Relaxed surfaces of AlZn2 (P-3m1)

Miller indices refer to the conventional cell with roughly a = 2.7 Å, c = 7.1 Å. A slab's termination, or an adsorbate's site, needn't be the most stable one. Unless it was free, the lattice is the bulk crystal's, which may come from another functional.

A (0001) slab with Cl added as an adsorbate (Al14ClZn28), relaxed in r2SCAN with the first 21 atoms held:
43
Lattice="-1.399 7.2694 0 -6.995 2.4231 0 0 0 24.9914" pbc="T T F"
Zn -1.399 0.808 5.694
Zn -5.596 3.231 5.694
Zn -2.798 3.231 5.694
Zn -6.995 5.654 5.694
Zn -4.197 5.654 5.694
Zn -1.399 5.654 5.694
Zn -5.596 8.077 5.694
Al 0 0 7.953
Al -4.197 2.423 7.953
Al -1.399 2.423 7.953
Al -5.596 4.846 7.953
Al -2.798 4.846 7.953
Al -6.995 7.269 7.953
Al -4.197 7.269 7.953
Zn -2.798 1.615 10.178
Zn -6.995 4.039 10.178
Zn -4.197 4.039 10.178
Zn -1.399 4.039 10.178
Zn -5.596 6.462 10.178
Zn -2.798 6.462 10.178
Zn -6.995 8.885 10.178
Zn -5.616 3.239 12.309
Zn -2.794 3.209 12.309
Zn -7.015 5.64 12.311
Zn -4.18 5.668 12.309
Zn -1.402 5.678 12.311
Zn -5.574 8.067 12.311
Zn -1.399 0.808 12.387
Al -4.222 2.423 14.488
Al -2.786 4.825 14.488
Al -5.584 4.868 14.488
Al -6.995 7.269 14.487
Al -0.009 0.019 14.663
Al -1.411 2.406 14.663
Al -4.176 7.268 14.663
Zn -4.197 4.039 16.808
Zn -1.377 4.074 16.773
Zn -5.638 6.463 16.773
Zn -6.975 8.848 16.773
Zn -2.966 1.698 16.879
Zn -6.839 4.143 16.879
Zn -2.786 6.275 16.879
Cl -1.399 0.808 18.641

A (0001) slab with Cl added as an adsorbate (Al14ClZn28), relaxed in r2SCAN with the first 21 atoms held:
43
Lattice="-1.399 7.2694 0 -6.995 2.4231 0 0 0 24.9914" pbc="T T F"
Zn -1.399 0.808 5.694
Zn -5.596 3.231 5.694
Zn -2.798 3.231 5.694
Zn -6.995 5.654 5.694
Zn -4.197 5.654 5.694
Zn -1.399 5.654 5.694
Zn -5.596 8.077 5.694
Al 0 0 7.953
Al -4.197 2.423 7.953
Al -1.399 2.423 7.953
Al -5.596 4.846 7.953
Al -2.798 4.846 7.953
Al -6.995 7.269 7.953
Al -4.197 7.269 7.953
Zn -2.798 1.615 10.178
Zn -6.995 4.039 10.178
Zn -4.197 4.039 10.178
Zn -1.399 4.039 10.178
Zn -5.596 6.462 10.178
Zn -2.798 6.462 10.178
Zn -6.995 8.885 10.178
Zn -1.384 0.794 12.349
Zn -5.616 3.225 12.349
Zn -2.798 3.231 12.308
Zn -6.99 5.647 12.302
Zn -4.193 5.662 12.302
Zn -1.394 5.674 12.349
Zn -5.605 8.077 12.302
Al -4.209 2.434 14.534
Al -1.403 2.407 14.534
Al -2.782 4.851 14.534
Al -5.587 4.848 14.557
Al -6.998 7.26 14.557
Al -4.203 7.276 14.557
Al 0 0 14.738
Zn -2.833 1.641 16.787
Zn -1.403 3.995 16.787
Zn -4.157 4.056 16.787
Zn -7.002 4.173 16.914
Zn -2.911 6.388 16.914
Zn -5.596 6.462 16.855
Zn -6.875 8.824 16.914
Cl 0 0 18.78

A (0001) slab with Cl added as an adsorbate (Al14ClZn28), relaxed in r2SCAN with the first 21 atoms held:
43
Lattice="-1.399 7.2694 0 -6.995 2.4231 0 0 0 24.9914" pbc="T T F"
Zn -1.399 0.808 5.694
Zn -5.596 3.231 5.694
Zn -2.798 3.231 5.694
Zn -6.995 5.654 5.694
Zn -4.197 5.654 5.694
Zn -1.399 5.654 5.694
Zn -5.596 8.077 5.694
Al 0 0 7.953
Al -4.197 2.423 7.953
Al -1.399 2.423 7.953
Al -5.596 4.846 7.953
Al -2.798 4.846 7.953
Al -6.995 7.269 7.953
Al -4.197 7.269 7.953
Zn -2.798 1.615 10.178
Zn -6.995 4.039 10.178
Zn -4.197 4.039 10.178
Zn -1.399 4.039 10.178
Zn -5.596 6.462 10.178
Zn -2.798 6.462 10.178
Zn -6.995 8.885 10.178
Zn -1.379 0.817 12.339
Zn -5.613 3.243 12.339
Zn -2.786 3.222 12.316
Zn -6.997 5.633 12.339
Zn -4.211 5.648 12.316
Zn -1.397 5.669 12.316
Zn -5.596 8.077 12.308
Al -4.206 2.428 14.534
Al -2.798 4.846 14.507
Al -6.994 7.259 14.534
Al -4.188 7.275 14.534
Al -6.988 2.433 14.661
Al -1.394 2.412 14.661
Al -5.608 4.847 14.661
Zn -2.852 1.624 16.833
Zn -4.146 4.027 16.83
Zn -1.415 4.089 16.83
Zn -2.833 6.423 16.83
Zn -5.562 6.504 16.833
Zn -6.975 8.834 16.833
Zn -6.995 4.039 17.069
Cl -6.995 4.039 19.285
